Relaxed surfaces of LaZnGa (P63mc)

Miller indices refer to the conventional cell with roughly a = 4.5 Å, c = 7.7 Å. A slab's termination, or an adsorbate's site, needn't be the most stable one. Unless it was free, the lattice is the bulk crystal's, which may come from another functional.

A (10-12) slab (10 Ga, 10 La and 10 Zn atoms), relaxed in r2SCAN+rVV10 with the first 8 atoms held:
30
Lattice="4.526 0 0 0 11.0007 0 0 0 27.8947" pbc="T T F"
Ga 2.263 7.871 11.825
Zn 2.263 5.676 13.32
Ga 0 0.509 13.658
La 2.263 2.62 13.941
La 0 8.12 13.941
Zn 2.263 10.245 14.236
Ga 0 5.078 14.575
Zn 0 2.882 16.07
Zn 2.263 0.795 8.406
La 0 2.914 8.351
Ga 0 6.323 8.395
La 2.263 8.383 8.352
Zn 2.263 5.256 9.053
Ga 0 10.759 9.117
Zn 0 8.42 10.527
Ga 2.263 3.125 10.664
Zn 0 1.973 11.329
La 0 5.316 11.319
La 2.263 10.857 11.29
La 2.263 5.452 16.574
Ga 2.263 8.739 16.557
La 0 10.892 16.605
Ga 2.263 2.295 17.33
Zn 0 7.752 17.397
Zn 2.263 0.001 18.78
Ga 0 5.608 18.923
La 0 2.424 19.447
Zn 2.263 4.535 19.425
Ga 0 10.021 19.564
La 2.263 7.908 19.671

A (11-20) slab (10 Ga, 10 La and 10 Zn atoms), relaxed in r2SCAN+rVV10 with the first 6 atoms held:
30
Lattice="7.7177 0 0 0 7.8392 0 0 0 24.6919" pbc="T T F"
La 3.857 0 12.346
La 7.716 0 12.346
Ga 2.175 2.613 12.346
Zn 5.558 2.613 12.346
Zn 1.699 5.226 12.346
Ga 6.033 5.226 12.346
Ga 2.408 2.572 7.725
Ga 6.267 5.268 7.725
La 7.704 0.234 7.818
Zn 5.169 2.802 7.827
Zn 1.311 5.037 7.827
La 3.845 7.605 7.818
Zn 2.35 1.329 10.038
Ga 5.481 1.266 10.018
Zn 6.209 6.51 10.038
Ga 1.623 6.574 10.018
La 7.699 3.607 10.097
La 3.84 4.232 10.097
La 7.699 3.607 14.595
La 3.84 4.232 14.595
Zn 2.35 1.329 14.654
Ga 5.481 1.266 14.674
Zn 6.209 6.51 14.654
Ga 1.623 6.574 14.674
La 7.704 0.234 16.874
Zn 5.169 2.802 16.865
Zn 1.311 5.037 16.865
La 3.845 7.605 16.874
Ga 2.408 2.572 16.967
Ga 6.267 5.268 16.967

A (20-23) slab (14 Ga, 14 La and 14 Zn atoms), relaxed in r2SCAN+rVV10 with the first 15 atoms held:
42
Lattice="4.526 0 0 2.263 19.4042 0 0 0 26.8211" pbc="T T F"
Ga 4.526 12.522 12.005
La 2.263 14.652 11.986
Ga 4.526 17.175 12.265
Zn 2.263 6.699 12.497
La 4.526 9.207 12.765
Zn 2.263 11.352 12.757
La 2.263 3.763 13.545
Ga 4.526 1.632 13.564
Ga 4.526 6.286 13.824
Zn 4.526 15.214 14.056
Zn 2.263 0.463 14.316
La 2.263 17.722 14.324
Ga 2.263 10.147 15.123
La 4.526 12.277 15.104
Ga 2.263 14.8 15.383
Zn 2.263 0.841 8.284
La 4.526 17.093 8.71
Ga 2.263 15.073 8.95
Ga 4.526 0.318 9.177
La 2.263 11.691 9.615
Zn 4.526 9.537 9.738
Zn 4.526 14.119 9.834
La 4.526 6.15 10.319
Ga 2.263 4.038 10.518
Ga 2.263 8.674 10.671
Zn 2.263 17.603 10.88
Zn 4.526 2.894 11.062
La 2.263 0.716 11.328
Zn 4.526 4.351 15.673
La 2.263 6.884 15.787
Zn 4.526 9.26 16.093
Ga 4.526 18.434 16.556
La 4.526 1.367 16.716
Ga 2.263 3.796 16.977
Zn 2.263 12.874 17.192
Zn 2.263 17.474 17.264
La 4.526 15.328 17.475
Ga 4.526 7.596 18.006
Ga 4.526 12.043 18.148
La 2.263 9.961 18.4
Zn 2.263 6.72 18.823
La 4.526 4.695 18.889

A (30-34) slab (20 Ga, 20 La and 20 Zn atoms), relaxed in r2SCAN+rVV10 with the first 24 atoms held:
60
Lattice="4.526 0 0 0 27.9621 0 0 0 27.6683" pbc="T T F"
Zn 2.263 7.065 12.147
Zn 2.263 11.725 12.147
La 0 9.584 12.275
La 0 23.565 12.275
Ga 2.263 21.439 12.414
Ga 2.263 26.1 12.414
Zn 0 15.653 13.229
Zn 0 20.313 13.229
La 2.263 4.191 13.357
La 2.263 18.172 13.357
Ga 0 2.065 13.496
Ga 0 6.726 13.496
Zn 2.263 0.939 14.311
Zn 2.263 24.241 14.311
La 0 12.779 14.439
La 0 26.76 14.439
Ga 2.263 10.654 14.578
Ga 2.263 15.314 14.578
Zn 0 4.867 15.393
Zn 0 9.527 15.393
La 2.263 7.386 15.521
La 2.263 21.368 15.521
Ga 0 19.242 15.659
Ga 0 23.902 15.659
Zn 2.263 1.07 8.312
La 2.263 25.857 8.866
Ga 0 0.536 9.21
Zn 0 9.307 9.242
Ga 0 23.84 9.22
La 0 6.245 10.029
La 0 20.472 10.079
Zn 2.263 22.932 10.149
Ga 2.263 8.931 10.197
Ga 2.263 4.177 10.286
Zn 2.263 18.316 10.316
Zn 0 3.076 10.888
Zn 0 26.443 11.001
La 2.263 14.944 11.102
La 2.263 0.988 11.337
Ga 0 17.509 11.295
Ga 0 12.861 11.426
La 0 16.081 16.463
Zn 2.263 13.649 16.59
Ga 2.263 27.565 16.618
La 0 1.953 16.658
Zn 2.263 18.457 16.711
Ga 2.263 4.354 16.754
Zn 0 26.652 17.393
Zn 0 22.062 17.571
Ga 0 8.388 17.701
La 2.263 10.682 17.689
La 2.263 24.528 17.724
Ga 0 13.152 17.913
Zn 2.263 7.518 18.53
La 0 5.432 18.584
Ga 2.263 21.277 18.573
Ga 2.263 16.84 18.662
La 0 19.227 18.951
Zn 0 15.99 19.494
La 2.263 14.029 19.794

A (20-23) slab (14 Ga, 14 La and 14 Zn atoms), relaxed in r2SCAN+rVV10 with the first 18 atoms held:
42
Lattice="4.526 0 0 2.263 19.4042 0 0 0 25.7732" pbc="T T F"
La 4.526 17.028 10.938
Ga 2.263 14.897 10.958
Ga 4.526 0.146 11.217
Zn 4.526 9.074 11.449
La 2.263 11.583 11.717
Zn 4.526 13.727 11.709
Ga 2.263 4.008 12.517
La 4.526 6.138 12.497
Ga 2.263 8.661 12.776
Zn 2.263 17.589 13.008
La 2.263 0.693 13.276
Zn 4.526 2.838 13.268
Ga 4.526 12.522 14.076
La 2.263 14.652 14.056
Ga 4.526 17.175 14.335
Zn 2.263 6.699 14.567
La 4.526 9.207 14.835
Zn 2.263 11.352 14.827
La 4.526 0.138 7.749
Ga 4.526 17.492 7.912
Ga 2.263 2.662 8.232
La 4.526 14.111 8.57
Zn 2.263 11.964 8.697
Zn 2.263 16.534 8.777
La 2.263 8.582 9.285
Ga 4.526 6.523 9.512
Ga 4.526 11.091 9.629
Zn 2.263 0.561 9.911
Zn 2.263 5.344 10.027
La 4.526 3.17 10.191
La 2.263 3.715 15.573
Ga 4.526 1.559 15.753
Ga 4.526 6.243 15.873
Zn 2.263 0.413 16.207
Zn 4.526 15.197 16.174
La 2.263 17.65 16.442
Ga 2.263 9.793 17.006
Ga 2.263 14.355 17.124
La 4.526 12.202 17.258
Zn 4.526 3.963 17.575
Zn 4.526 8.841 17.804
La 2.263 6.755 17.911

A (30-34) slab (20 Ga, 20 La and 20 Zn atoms), relaxed in r2SCAN+rVV10 with the first 20 atoms held:
60
Lattice="4.526 0 0 0 27.9621 0 0 0 26.4583" pbc="T T F"
Ga 0 12.851 11.332
Ga 0 17.512 11.332
Zn 2.263 7.065 12.147
Zn 2.263 11.725 12.147
La 0 9.584 12.275
La 0 23.565 12.275
Ga 2.263 21.439 12.414
Ga 2.263 26.1 12.414
Zn 0 15.653 13.229
Zn 0 20.313 13.229
La 2.263 4.191 13.357
La 2.263 18.172 13.357
Ga 0 2.065 13.496
Ga 0 6.726 13.496
Zn 2.263 0.939 14.311
Zn 2.263 24.241 14.311
La 0 12.779 14.439
La 0 26.76 14.439
Ga 2.263 10.654 14.578
Ga 2.263 15.314 14.578
La 0 17.295 7.888
La 0 3.093 8.085
Zn 2.263 1.051 8.181
Ga 2.263 15.278 8.247
Ga 2.263 19.839 8.219
La 2.263 25.757 8.907
La 2.263 11.966 9.019
Zn 0 14.383 9.144
Ga 0 0.25 9.159
Zn 0 9.793 9.249
Ga 0 23.724 9.275
Zn 2.263 22.589 9.848
Zn 2.263 17.817 10.001
Ga 2.263 4.246 10.083
La 0 6.476 10.118
Ga 2.263 8.983 10.212
La 0 20.454 10.151
Zn 0 26.379 11.012
Zn 0 3.242 11.132
La 2.263 0.977 11.266
La 2.263 14.996 11.318
La 2.263 7.556 15.282
Zn 0 5.131 15.51
La 2.263 21.309 15.488
Zn 0 9.819 15.634
Ga 0 23.839 15.625
Ga 0 19.157 15.793
Zn 2.263 18.026 16.304
Zn 2.263 13.368 16.527
Ga 2.263 4.571 16.649
Ga 2.263 27.692 16.609
La 0 2.196 16.698
La 0 15.861 16.668
Zn 0 21.778 17.446
Zn 0 26.832 17.442
Ga 0 12.538 17.493
La 2.263 24.665 17.586
Ga 0 8.054 17.656
La 2.263 10.434 17.848
Zn 2.263 6.802 18.084

A (0001) slab (4 Ga, 4 La and 4 Zn atoms), relaxed in r2SCAN+rVV10 with the first 6 atoms held:
12
Lattice="4.526 0 0 -2.263 3.9196 0 0 0 29.3745" pbc="T T F"
Zn 0 2.613 11.679
Ga 2.263 1.307 12.154
La 0 0 13.837
Zn 2.263 1.307 15.538
Ga 0 2.613 16.013
La 0 0 17.696
Zn 2.263 1.307 8.113
Ga 0 2.613 8.33
La 0 0 9.935
Zn 0 2.613 19.449
Ga 2.263 1.307 19.99
La 0 0 21.536

A (21-31) slab (14 Ga, 14 La and 14 Zn atoms), relaxed in r2SCAN+rVV10 with the first 15 atoms held:
42
Lattice="8.9469 0 0 3.2231 10.518 0 0 0 25.7462" pbc="T T F"
Ga 8.533 3.67 11.304
La 7.801 0.35 11.379
Ga 10.717 7.78 11.547
Zn 2.505 5.258 11.942
La 2.182 2.161 12.107
Zn 4.689 9.368 12.185
La 5.511 3.973 12.834
Ga 6.244 7.293 12.759
Ga 5.204 0.885 13.002
Zn 9.162 8.881 13.397
Zn 8.123 2.473 13.64
La 8.84 5.784 13.561
Ga 0.731 0.398 14.214
La 3.222 7.596 14.289
Ga 2.915 4.508 14.457
Zn 6.427 9.045 8.112
Ga 7.679 6.859 8.387
La 6.578 3.746 8.506
Ga 6.37 0.498 8.798
Zn 9.904 8.408 9.069
Zn 9.118 1.994 9.248
La 10.112 5.208 9.153
Ga 2.016 0.249 9.721
La 4.38 7.337 9.846
Ga 4.106 4.307 10.083
Zn 4.664 1.751 10.3
Zn 7.017 5.802 10.746
La 7.632 9.178 10.802
Zn 3.736 2.04 14.846
La 6.492 9.407 14.955
Zn 5.955 6.126 15.115
Ga 7.387 3.97 15.73
La 6.656 0.749 15.827
Ga 9.609 8.126 15.999
Zn 10.357 5.552 16.295
La 1.093 2.489 16.467
Zn 3.503 9.399 16.601
La 4.351 4.409 17.171
Ga 3.956 1.298 17.323
Ga 5.287 7.579 17.265
Zn 7.701 9.317 17.518
La 7.87 6.169 17.789

A (21-32) slab (16 Ga, 16 La and 16 Zn atoms), relaxed in r2SCAN+rVV10 with the first 20 atoms held:
48
Lattice="8.9469 0 0 -4.3679 11.0645 0 0 0 25.9527" pbc="T T F"
La -1.038 4.132 10.898
La -3.222 9.664 10.898
Zn 5.297 2.436 11.047
Ga 2.703 8.138 11.217
Zn 0.824 1.51 11.969
Ga -1.77 7.212 12.14
La 4.581 5.51 12.282
La 2.397 11.042 12.282
Zn -0.215 9.346 12.43
Ga 1.559 3.983 12.601
Zn 4.258 8.42 13.352
Ga 6.032 3.058 13.523
La 3.436 1.355 13.665
La 1.252 6.887 13.665
Zn -1.36 5.191 13.813
Ga -3.954 10.893 13.984
Zn 3.113 4.266 14.735
Ga 0.519 9.968 14.906
La 0.107 2.733 15.048
La -2.077 8.265 15.048
Zn -1.747 6.186 7.836
La 3.546 6.826 8.074
Ga -2.884 8.582 8.051
La 5.765 1.416 8.238
Zn -1.452 10.718 8.348
Ga 0.559 5.39 8.418
Zn 3.071 9.845 9.131
Ga 4.879 4.397 9.329
La 2.23 2.741 9.369
La 0.181 8.313 9.416
Ga 8.235 1.218 9.861
Zn 6.111 6.694 9.941
Zn 1.933 5.68 10.601
Ga 3.797 0.32 10.745
Zn 6.487 0.969 15.183
Ga 4.008 6.654 15.291
Zn 1.833 0.244 16.231
Ga -0.648 5.83 16.438
La 5.732 3.936 16.521
La 3.606 9.521 16.534
Zn 0.572 8.177 16.829
Ga 2.701 2.674 16.882
Zn 5.751 6.924 17.418
Ga 7.531 1.381 17.57
La 2.351 5.686 17.61
La 4.591 0.196 17.769
Zn 0.023 3.503 17.767
Ga -2.057 9.244 17.871

A (21-30) slab (14 Ga, 14 La and 14 Zn atoms), relaxed in r2SCAN+rVV10 with the first 16 atoms held:
42
Lattice="7.7177 0 0 0 11.9746 0 0 0 26.0103" pbc="T T F"
Zn 1.699 5.987 11.277
Ga 6.033 5.987 11.277
Ga 2.175 3.421 11.771
Zn 5.558 3.421 11.771
La 3.857 0.855 12.264
La 7.716 0.855 12.264
Zn 1.699 10.264 12.758
Ga 6.033 10.264 12.758
Ga 2.175 7.698 13.252
Zn 5.558 7.698 13.252
La 3.857 5.132 13.746
La 7.716 5.132 13.746
Zn 1.699 2.566 14.24
Ga 6.033 2.566 14.24
Ga 2.175 0 14.734
Zn 5.558 0 14.734
La 3.895 0.212 8.044
Zn 2.536 9.272 8.432
Ga 5.207 9.43 8.357
Ga 2.403 6.758 8.863
Zn 5.113 6.917 8.967
La 0.017 4.415 9.219
La 3.811 4.069 9.316
Zn 1.483 1.72 9.606
Ga 6.138 1.783 9.671
Ga 2.079 11.19 10.239
Zn 5.664 11.213 10.273
La 7.692 8.586 10.432
La 3.837 8.687 11.035
La 7.696 9.274 14.976
La 3.833 9.376 15.578
Zn 1.805 6.749 15.737
Ga 5.938 6.772 15.771
Ga 2.279 4.204 16.34
Zn 5.342 4.267 16.404
La 7.67 1.919 16.694
La 3.876 1.572 16.791
Zn 1.255 11.045 17.043
Ga 6.262 11.204 17.147
Zn 6.395 8.69 17.578
Ga 1.348 8.531 17.654
La 0.036 5.775 17.966
